Relaxed structures from a DFT study of these cases:
- tricarbonyl(1,3-cyclohexadiene)ruthenium adsorbed on a full inhibitor layer of acetic acid (bound by AcOH + OH* → C2H3O2* + H2O; 0.7 per nm²) on methylated amorphous SiO2 (a model of SiOCH), with 2.8 Si-CH3 and 1.4 OH per nm²
- the reaction Ru(chd)(CO)3 → Ru(chd)(CO)2* + CO (Ru(chd)(CO)3 = tricarbonyl(1,3-cyclohexadiene)ruthenium) at a full inhibitor layer of acetic acid (bound by AcOH + OH* → C2H3O2* + H2O; 0.7 per nm²) on methylated amorphous SiO2 (a model of SiOCH), with 2.8 Si-CH3 and 1.4 OH per nm²
- the reaction [C2H3O2]* + Ru(chd)(CO)3 → [C2H3O2]Ru(chd)(CO)2* + CO (Ru(chd)(CO)3 = tricarbonyl(1,3-cyclohexadiene)ruthenium) at a full inhibitor layer of acetic acid (bound by AcOH + OH* → C2H3O2* + H2O; 0.7 per nm²) on methylated amorphous SiO2 (a model of SiOCH), with 2.8 Si-CH3 and 1.4 OH per nm²
- the reaction O-H* + Ru(chd)(CO)3 → O-Ru(CO)3(chd·H)* (Ru(chd)(CO)3 = tricarbonyl(1,3-cyclohexadiene)ruthenium) at a full inhibitor layer of acetic acid (bound by AcOH + OH* → C2H3O2* + H2O; 0.7 per nm²) on methylated amorphous SiO2 (a model of SiOCH), with 2.8 Si-CH3 and 1.4 OH per nm²

They can include metastable forms and reference structures, such as a clean host or a free molecule. Learned potentials proposed many of the starting structures, and made any amorphous part.

A slab (C15H30O60RuSi29), relaxed in r2SCAN+rVV10 with the first 34 atoms held:
135
Lattice="12.0481 0 0 -0.1842 12.0409 0 0 0 27.5" pbc="T T F"
H 6.495 8.504 6
H 1.397 2.37 6.221
H 5.891 4.253 6.189
H 11.44 11.547 6.235
O 0.269 11.591 6.618
O 0.771 2.226 6.933
O 8.161 3.645 7.092
H 10.633 4.226 7.212
Si 6.606 3.958 7.436
Si 6.571 8.685 7.449
Si 0.771 0.764 7.654
O 7.192 10.182 7.743
H 2.94 4.14 7.884
Si 9.444 3.98 8.027
O 5.941 2.668 8.148
O 7.549 7.546 8.092
O 5.076 8.57 8.086
O 2.237 0.405 8.21
O 6.488 5.182 8.481
O 9.145 0.083 8.704
O 11.695 0.874 8.784
O 9.067 5.368 8.81
O 3.884 10.753 8.875
O 9.703 2.679 8.951
Si 7.654 6.183 8.968
Si 7.948 10.878 9
Si 3.326 0.06 9.347
Si 10.2 1.178 9.301
Si 4.285 9.267 9.312
O 8.806 9.659 9.647
O 2.968 8.441 9.835
O 6.863 11.426 10.101
O 5.329 9.28 10.562
O 2.308 11.819 10.685
Si 3.01 4.298 9.332
O 3.004 5.892 9.473
O 4.474 1.164 9.663
Si 5.364 2.517 9.668
O 4.381 3.746 9.988
O 1.799 3.593 10.153
O 7.312 6.466 10.518
Si 2.851 7.025 10.585
O 6.542 2.639 10.798
O 10.328 1.084 10.903
Si 9.209 9.482 11.209
O 1.414 6.799 11.304
O 10.698 10.014 11.459
O 11.735 3.255 11.563
O 4.141 7.034 11.581
Si 1.31 3.314 11.675
O 9.022 7.974 11.722
Si 7.098 11.469 11.713
Si 10.473 2.328 11.929
O 9.049 3.153 11.874
Si 4.972 8.403 11.921
O 7.928 0.856 12.05
Si 7.577 2.422 12.028
Si 7.678 7.094 11.956
Si 2.016 0.295 12.136
O 8.201 10.371 12.095
O 1.974 1.926 12.216
O 0.324 11.826 12.338
O 6.415 7.974 12.517
O 1.7 4.574 12.643
O 5.873 11.258 12.746
Si 1.172 6.118 12.765
Si 11.457 10.583 12.761
O 3.979 9.247 12.875
O 8.013 5.972 13.04
O 0.293 9.341 13.281
O 2.744 11.613 13.261
O 10.762 1.782 13.414
O 11.713 6.128 13.368
O 7.066 2.773 13.525
H 9.216 3.903 13.697
O 1.95 7.166 13.754
O 10.417 11.202 13.871
Si 3.357 10.28 13.962
Si 10.255 0.653 14.443
Si 1.148 8.467 14.352
Si 5.96 11.257 14.412
O 9.2 4.272 14.59
Si 8.516 5.76 14.579
H 8.262 10.344 14.696
O 8.726 0.97 14.772
H 7.005 9.12 14.808
O 6.192 0.747 14.914
Si 7.354 1.875 14.89
O 2.263 9.505 14.892
Si 11.318 6.465 14.953
O 9.726 6.793 14.976
O 4.532 10.712 14.957
C 7.264 10.147 15.076
O 4.071 3.469 15.442
H 6.252 5.405 15.441
O 0.066 7.857 15.388
C 7.112 6.011 15.732
H 6.807 7.06 15.701
H 11.467 4.155 15.781
O 11.043 0.795 15.866
H 0.925 5.049 16.039
C 11.882 5.12 16.069
O 1.166 1.019 16.209
C 3.605 2.762 16.23
H 7.276 10.225 16.166
C 0.18 0.323 16.302
H 11.389 10.339 16.308
C 7.329 2.755 16.492
H 6.449 3.387 16.595
H 8.226 3.348 16.651
H 7.375 5.776 16.764
C -0.084 11.02 16.938
H 11.603 5.323 17.105
H 0.906 10.62 17.127
H 5.398 0.274 17.188
H 7.285 1.981 17.261
H 3.2 10.829 17.491
Ru 2.896 1.645 17.561
H 11.417 11.117 17.879
C 4.669 0.466 17.963
C 3.373 11.665 18.163
C 1.909 2.985 18.431
H 5.381 2.426 18.544
C 4.631 1.674 18.77
C 7.468 11.744 18.983
C 2.603 0.063 19.131
O 1.458 3.818 19.093
H 1.492 11.542 19.19
O 7.203 11.453 20.037
C 4.292 1.562 20.242
C 3.094 0.623 20.453
H 4.07 2.559 20.628
H 5.17 1.205 20.795
H 2.275 1.152 20.945
H 3.186 11.836 21.117

A slab (C14H30O59RuSi29), relaxed in r2SCAN+rVV10 with the first 34 atoms held:
133
Lattice="12.0481 0 0 -0.1842 12.0409 0 0 0 27.5" pbc="T T F"
H 6.495 8.504 6
H 1.397 2.37 6.221
H 5.891 4.253 6.189
H 11.44 11.547 6.235
O 0.269 11.591 6.618
O 0.771 2.226 6.933
O 8.161 3.645 7.092
H 10.633 4.226 7.212
Si 6.606 3.958 7.436
Si 6.571 8.685 7.449
Si 0.771 0.764 7.654
O 7.192 10.182 7.743
H 2.94 4.14 7.884
Si 9.444 3.98 8.027
O 5.941 2.668 8.148
O 7.549 7.546 8.092
O 5.076 8.57 8.086
O 2.237 0.405 8.21
O 6.488 5.182 8.481
O 9.145 0.083 8.704
O 11.695 0.874 8.784
O 9.067 5.368 8.81
O 3.884 10.753 8.875
O 9.703 2.679 8.951
Si 7.654 6.183 8.968
Si 7.948 10.878 9
Si 3.326 0.06 9.347
Si 10.2 1.178 9.301
Si 4.285 9.267 9.312
O 8.806 9.659 9.647
O 2.968 8.441 9.835
O 6.863 11.426 10.101
O 5.329 9.28 10.562
O 2.308 11.819 10.685
Si 3.011 4.298 9.332
O 3.005 5.892 9.473
O 4.474 1.164 9.663
Si 5.365 2.517 9.668
O 4.381 3.746 9.988
O 1.8 3.593 10.152
O 7.311 6.466 10.518
Si 2.851 7.025 10.584
O 6.542 2.638 10.799
O 10.328 1.084 10.903
Si 9.209 9.481 11.209
O 1.414 6.798 11.302
O 10.697 10.013 11.458
O 11.735 3.255 11.561
O 4.141 7.035 11.582
Si 1.309 3.314 11.675
O 9.021 7.973 11.722
Si 7.098 11.469 11.713
Si 10.474 2.328 11.928
O 9.049 3.153 11.875
Si 4.971 8.403 11.921
O 7.93 0.854 12.05
Si 7.577 2.42 12.029
Si 7.677 7.093 11.956
Si 2.015 0.296 12.136
O 8.199 10.369 12.095
O 1.974 1.926 12.216
O 0.324 11.827 12.335
O 6.414 7.973 12.517
O 1.699 4.574 12.643
O 5.874 11.261 12.748
Si 1.171 6.118 12.763
Si 11.458 10.582 12.759
O 3.979 9.248 12.876
O 8.01 5.97 13.039
O 0.296 9.341 13.277
O 2.743 11.613 13.261
O 10.764 1.782 13.414
O 11.711 6.129 13.364
O 7.068 2.768 13.527
H 9.218 3.903 13.695
O 1.949 7.165 13.753
O 10.418 11.2 13.869
Si 3.356 10.281 13.963
Si 10.261 0.652 14.443
Si 1.148 8.466 14.35
Si 5.96 11.255 14.413
O 9.198 4.271 14.589
Si 8.514 5.759 14.578
H 8.263 10.347 14.711
O 8.732 0.967 14.776
H 7.011 9.116 14.777
O 6.2 0.743 14.922
Si 7.359 1.872 14.892
Si 11.316 6.466 14.95
O 2.262 9.504 14.891
O 9.723 6.793 14.972
O 4.53 10.714 14.958
C 7.26 10.137 15.071
O 4.11 3.463 15.384
H 6.251 5.402 15.441
O 0.062 7.858 15.384
C 7.11 6.009 15.732
H 6.804 7.057 15.701
H 11.463 4.156 15.778
O 11.052 0.787 15.865
H 0.922 5.048 16.032
C 11.879 5.121 16.064
O 1.182 1.013 16.17
C 3.629 2.776 16.18
H 7.255 10.187 16.163
C 0.197 0.32 16.288
H 11.419 10.334 16.315
C 7.339 2.753 16.494
H 6.46 3.387 16.598
H 8.236 3.346 16.651
H 7.374 5.773 16.763
C -0.06 11.025 16.94
H 11.605 5.324 17.101
H 0.933 10.633 17.134
H 5.416 0.31 17.254
H 7.291 1.985 17.27
Ru 2.897 1.695 17.528
H 3.21 10.876 17.559
H 11.437 11.127 17.878
C 4.666 0.532 18.001
C 3.367 11.735 18.206
C 1.889 3.052 18.347
H 5.359 2.512 18.534
C 4.607 1.765 18.767
O 1.428 3.898 18.985
C 2.576 0.163 19.138
H 1.464 11.644 19.195
C 4.244 1.692 20.236
C 3.039 0.764 20.452
H 4.022 2.7 20.595
H 5.113 1.344 20.809
H 2.211 1.311 20.907
H 3.114 11.999 21.15
